Relaxed structures: Al(111) on AlF3(11−20) (rhombohedral trifluoride structure)

The metal film is strained to fit the substrate, and the learned potential PET-MAD placed it. DFT then relaxed the substrate's upper half and the film's two nearest planes, with the rest of the film rigid.

The substrate's slab alone (16 Al and 48 F atoms), relaxed in r2SCAN+rVV10:
64
Lattice="0.2838 4.9942 0 -13.8675 0 0 0 0 30.5415" pbc="T T F"
F -10.87 0.873 5.5
F -3.936 0.873 5.5
F -13.116 4.122 5.5
F -6.182 4.122 5.5
F -8.668 0 6.392
F -1.734 0 6.392
Al -10.415 0.057 6.85
Al -3.481 0.057 6.85
Al -13.571 4.937 6.851
Al -6.637 4.937 6.851
F -12.135 0 7.476
F -5.201 0 7.476
F -7.142 1.531 7.646
F -0.208 1.531 7.646
F -9.909 3.464 7.646
F -2.976 3.464 7.646
F -9.968 1.031 8.248
F -3.035 1.031 8.248
F -7.084 3.963 8.249
F -0.15 3.963 8.249
F -11.992 2.497 8.707
F -5.059 2.497 8.707
Al -13.719 2.47 9.167
Al -10.266 2.525 9.167
Al -6.786 2.47 9.167
Al -3.332 2.525 9.167
F -8.526 2.497 9.636
F -1.592 2.497 9.636
F -13.46 0.996 10.129
F -6.526 0.996 10.129
F -10.524 3.998 10.129
F -3.591 3.998 10.129
F -10.644 1.528 10.635
F -3.709 1.528 10.636
F -13.34 3.469 10.635
F -6.406 3.468 10.635
F -8.387 4.99 11.103
F -1.452 4.991 11.111
Al -10.406 0.034 11.578
Al -3.475 0.034 11.579
Al -13.58 4.962 11.579
Al -6.649 4.961 11.576
F -12.134 0.004 12.028
F -5.204 0.007 12.027
F -7.236 1.466 12.483
F -0.293 1.467 12.49
F -9.829 3.537 12.502
F -2.902 3.543 12.513
F -10.053 0.975 13.102
F -3.122 0.971 13.106
F -7.004 4.027 13.102
F -0.06 4.027 13.103
F -11.992 2.504 13.299
F -5.063 2.512 13.255
Al -13.719 2.431 13.896
Al -6.778 2.428 13.882
Al -10.267 2.563 13.903
Al -3.346 2.555 13.903
F -8.52 2.495 14.359
F -1.592 2.517 14.352
F -6.329 1.547 15.198
F -13.29 1.562 15.22
F -3.814 3.291 15.295
F -10.701 3.385 15.258

The strained film alone (40 Al atoms), relaxed in r2SCAN+rVV10:
40
Lattice="0.2838 4.9942 0 -13.8675 0 0 0 0 30.5415" pbc="T T F"
Al -13.626 0.143 18.085
Al -8.079 0.148 18.07
Al -10.848 0.159 18.099
Al -5.303 0.159 18.114
Al -2.527 0.162 18.067
Al -12.097 2.647 18.122
Al -9.319 2.646 18.108
Al -6.547 2.661 18.114
Al -3.777 2.654 18.079
Al -1.006 2.655 18.102
Al -13.477 1.777 20.422
Al -10.7 1.779 20.424
Al -7.928 1.777 20.415
Al -5.15 1.785 20.43
Al -2.383 1.78 20.414
Al -11.945 4.277 20.426
Al -9.167 4.28 20.413
Al -6.4 4.28 20.417
Al -3.621 4.28 20.419
Al -0.85 4.28 20.403
Al -12.096 0.936 22.72
Al -9.322 0.936 22.72
Al -6.549 0.936 22.72
Al -3.775 0.936 22.72
Al -1.002 0.936 22.72
Al -13.341 3.433 22.72
Al -10.567 3.433 22.72
Al -7.793 3.433 22.72
Al -5.02 3.433 22.72
Al -2.247 3.433 22.72
Al -13.53 0.104 25.023
Al -10.756 0.104 25.023
Al -7.983 0.104 25.023
Al -5.209 0.104 25.023
Al -2.436 0.104 25.023
Al -12.001 2.601 25.023
Al -9.228 2.601 25.023
Al -6.454 2.601 25.023
Al -3.68 2.601 25.023
Al -0.907 2.601 25.023

The substrate's slab alone (16 Al and 48 F atoms), relaxed in r2SCAN+rVV10:
64
Lattice="0.2838 4.9942 0 -13.8675 0 0 0 0 30.5415" pbc="T T F"
F -10.87 0.873 5.5
F -3.936 0.873 5.5
F -13.116 4.122 5.5
F -6.182 4.122 5.5
F -8.668 0 6.392
F -1.734 0 6.392
Al -10.415 0.057 6.85
Al -3.481 0.057 6.85
Al -13.571 4.937 6.851
Al -6.637 4.937 6.851
F -12.135 0 7.476
F -5.201 0 7.476
F -7.142 1.531 7.646
F -0.208 1.531 7.646
F -9.909 3.464 7.646
F -2.976 3.464 7.646
F -9.968 1.031 8.248
F -3.035 1.031 8.248
F -7.084 3.963 8.249
F -0.15 3.963 8.249
F -11.992 2.497 8.707
F -5.059 2.497 8.707
Al -13.719 2.47 9.167
Al -10.266 2.525 9.167
Al -6.786 2.47 9.167
Al -3.332 2.525 9.167
F -8.526 2.497 9.636
F -1.592 2.497 9.636
F -13.46 0.996 10.129
F -6.526 0.996 10.129
F -10.524 3.998 10.129
F -3.591 3.998 10.129
F -10.642 1.528 10.637
F -3.709 1.528 10.637
F -13.343 3.466 10.637
F -6.409 3.466 10.637
F -8.668 0 11.107
F -1.734 0 11.107
Al -10.405 0.032 11.578
Al -3.472 0.032 11.578
Al -13.58 4.962 11.578
Al -6.646 4.962 11.578
F -12.134 0 12.027
F -5.201 0 12.027
F -7.226 1.462 12.497
F -0.293 1.462 12.497
F -9.825 3.532 12.498
F -2.891 3.532 12.498
F -10.052 0.965 13.104
F -3.118 0.965 13.104
F -6.999 4.029 13.104
F -0.065 4.029 13.104
F -11.992 2.497 13.265
F -5.059 2.497 13.265
Al -13.712 2.438 13.893
Al -6.779 2.438 13.893
Al -10.273 2.555 13.894
Al -3.339 2.555 13.894
F -8.525 2.497 14.355
F -1.592 2.497 14.355
F -13.255 1.612 15.238
F -6.322 1.612 15.238
F -10.73 3.377 15.241
F -3.797 3.377 15.241

The strained film alone (40 Al atoms), relaxed in r2SCAN+rVV10:
40
Lattice="0.2838 4.9942 0 -13.8675 0 0 0 0 30.5415" pbc="T T F"
Al -13.729 0.128 17.39
Al -10.955 0.128 17.39
Al -8.182 0.128 17.39
Al -5.408 0.128 17.39
Al -2.635 0.128 17.39
Al -12.2 2.625 17.39
Al -9.427 2.625 17.39
Al -6.653 2.625 17.39
Al -3.88 2.625 17.39
Al -1.106 2.625 17.39
Al -13.629 1.787 19.712
Al -10.855 1.787 19.712
Al -8.082 1.787 19.712
Al -5.308 1.787 19.712
Al -2.535 1.787 19.712
Al -12.1 4.284 19.712
Al -9.327 4.284 19.712
Al -6.553 4.284 19.712
Al -3.78 4.284 19.712
Al -1.006 4.284 19.712
Al -12.274 0.941 22.014
Al -9.5 0.941 22.014
Al -6.727 0.941 22.014
Al -3.953 0.941 22.014
Al -1.18 0.941 22.014
Al -13.518 3.438 22.014
Al -10.745 3.438 22.014
Al -7.971 3.438 22.014
Al -5.198 3.438 22.014
Al -2.425 3.438 22.014
Al -13.708 0.109 24.317
Al -10.934 0.109 24.317
Al -8.161 0.109 24.317
Al -5.387 0.109 24.317
Al -2.614 0.109 24.317
Al -12.179 2.606 24.317
Al -9.405 2.606 24.317
Al -6.632 2.606 24.317
Al -3.858 2.606 24.317
Al -1.085 2.606 24.317
